Relaxed structures: P-31m Ta2N(0001) on Pnnm RuAs2(010)

2 cells of Ta2N(0001) on 3 of RuAs2(010), with [11-20] along [100]; the film is strained by +2.8% and −1.8% in the plane and −0.3% along its normal. The learned potential PET-MAD placed the film on the substrate, for up to three pairs of terminations. DFT then relaxed up to 6 Å on each side of the interface, with the rest of the substrate held and the rest of the film rigid, and the same atoms of each slab alone.

The interface (48 As, 18 N, 24 Ru and 36 Ta atoms), relaxed in r2SCAN+rVV10:
126
Lattice="0 5.4274 0 -8.975 0 0 0 0 51.2" pbc="T T F"
As -8.973 4.524 6.54
As -5.981 4.524 6.54
As -2.989 4.524 6.54
Ru -7.478 2.789 7.483
Ru -4.487 2.789 7.483
Ru -1.495 2.789 7.483
As -8.968 0.959 8.196
As -5.976 0.959 8.196
As -2.985 0.959 8.196
As -7.473 3.649 9.665
As -4.481 3.649 9.665
As -1.489 3.649 9.665
Ru -8.969 0.01 10.478
Ru -5.977 0.01 10.478
Ru -2.985 0.01 10.478
As -7.473 1.773 11.307
As -4.481 1.773 11.307
As -1.49 1.773 11.307
As -5.983 4.502 12.737
As -2.992 4.502 12.737
As 0 4.502 12.737
Ru -7.479 2.714 13.564
Ru -4.487 2.714 13.564
Ru -1.496 2.714 13.564
As -5.983 0.925 14.391
As -2.992 0.925 14.391
As 0 0.925 14.391
As -7.479 3.639 15.834
As -4.487 3.639 15.834
As -1.496 3.639 15.834
Ru -5.983 0 16.661
Ru -2.992 0 16.661
Ru 0 0 16.661
As -7.479 1.789 17.488
As -4.487 1.789 17.488
As -1.496 1.789 17.488
As -5.983 4.502 18.93
As -2.992 4.502 18.93
As 0 4.502 18.93
Ru -7.479 2.714 19.757
Ru -4.487 2.714 19.757
Ru -1.496 2.714 19.757
As -5.983 0.925 20.584
As -2.992 0.925 20.584
As 0 0.925 20.584
As -7.479 3.639 22.026
As -4.487 3.639 22.026
As -1.496 3.639 22.026
Ru -5.983 0 22.854
Ru -2.992 0 22.854
Ru 0 0 22.854
As -7.479 1.789 23.68
As -4.487 1.789 23.68
As -1.496 1.789 23.68
As -5.985 4.487 25.105
As -2.995 4.487 25.1
As 0 4.487 25.1
Ru -7.482 2.709 25.95
Ru -4.488 2.709 25.949
Ru -1.498 2.711 25.938
As -5.985 0.905 26.765
As -2.99 0.903 26.759
As -0.006 0.903 26.759
As -1.498 3.747 28.137
As -7.493 3.755 28.17
As -4.479 3.755 28.169
Ru -5.986 5.393 29.126
Ru -2.97 5.407 29.116
Ru -0.028 5.406 29.116
As -7.487 1.863 29.688
As -4.486 1.863 29.687
As -1.499 1.891 29.693
Ta -7.481 4.136 31.392
Ta -4.495 4.134 31.393
Ta -1.5 4.076 31.445
Ta -8.966 1.299 31.698
Ta -3.009 1.298 31.697
Ta -5.986 1.393 31.701
N -1.501 2.307 32.812
N -5.988 4.928 32.756
Ta -5.99 3.16 33.931
Ta -7.48 0.429 33.988
Ta -4.496 0.429 33.988
Ta -1.502 0.468 33.995
Ta -8.969 3.198 33.968
Ta -3.009 3.197 33.967
N -7.47 2.26 35.208
N -4.509 2.262 35.207
N -2.986 4.968 35.222
N -0.017 4.971 35.222
Ta -7.482 4.059 36.447
Ta -4.497 4.06 36.448
Ta -5.988 1.349 36.466
Ta -3.004 1.359 36.451
Ta 0 1.359 36.452
Ta -1.501 4.076 36.48
N -1.501 2.238 37.665
N -5.988 4.951 37.665
Ta -7.489 0.426 38.88
Ta -4.489 0.429 38.882
Ta -1.505 0.429 38.863
Ta -5.992 3.143 38.863
Ta -3.001 3.139 38.88
Ta -0.001 3.143 38.882
N -7.474 2.226 40.124
N -4.507 2.229 40.123
N -2.986 4.94 40.124
N -0.019 4.943 40.123
Ta -2.997 1.321 41.347
Ta -7.485 4.035 41.347
Ta -5.989 1.32 41.37
Ta -0.004 1.319 41.35
Ta -4.492 4.032 41.35
Ta -1.502 4.033 41.37
N -1.498 2.221 42.542
N -5.985 4.935 42.542
Ta -1.501 0.34 43.727
Ta -5.989 3.054 43.727
Ta -7.51 0.418 43.782
Ta -4.464 0.422 43.787
Ta -8.951 3.136 43.787
Ta -3.022 3.132 43.782
N -7.487 2.175 44.699
N -4.49 2.182 44.699
N -3 4.888 44.699
N -0.002 4.896 44.699

The strained slab of P-31m Ta2N(0001) alone (18 N and 36 Ta atoms), relaxed in r2SCAN+rVV10:
54
Lattice="0 5.4274 0 -8.975 0 0 0 0 26.88" pbc="T T F"
Ta -8.915 1.391 6.884
Ta -3.066 1.39 6.882
Ta -5.992 1.507 6.93
Ta -7.555 4.104 6.884
Ta -4.427 4.105 6.885
Ta -1.504 4.22 6.929
N -1.504 2.303 8.028
N -5.992 5.017 8.028
Ta -7.479 0.474 9.266
Ta -4.506 0.474 9.266
Ta -1.505 0.503 9.252
Ta -5.992 3.217 9.253
Ta -2.992 3.188 9.265
Ta -0.018 3.188 9.265
N -7.474 2.294 10.494
N -4.511 2.294 10.494
N -2.986 5.007 10.493
N -0.023 5.008 10.493
Ta -3 1.391 11.729
Ta -0.009 1.391 11.73
Ta -7.488 4.105 11.729
Ta -4.497 4.105 11.73
Ta -5.992 1.39 11.755
Ta -1.505 4.104 11.755
N -1.505 2.266 12.95
N -5.992 4.98 12.95
Ta -1.509 0.458 14.148
Ta -5.997 3.171 14.148
Ta -7.493 0.455 14.165
Ta -4.493 0.458 14.167
Ta -3.005 3.168 14.165
Ta -0.005 3.171 14.167
N -7.478 2.255 15.409
N -4.511 2.258 15.408
N -2.99 4.968 15.409
N -0.023 4.972 15.408
Ta -0.008 1.347 16.635
Ta -3.001 1.35 16.632
Ta -7.489 4.064 16.632
Ta -4.496 4.061 16.635
Ta -5.994 1.348 16.655
Ta -1.506 4.062 16.655
N -1.502 2.25 17.827
N -5.989 4.963 17.827
Ta -1.506 0.369 19.012
Ta -5.993 3.083 19.012
Ta -7.514 0.447 19.067
Ta -4.468 0.451 19.072
Ta -8.955 3.165 19.072
Ta -3.026 3.161 19.067
N -7.491 2.203 19.984
N -4.494 2.211 19.984
N -3.004 4.917 19.984
N -0.006 4.925 19.984
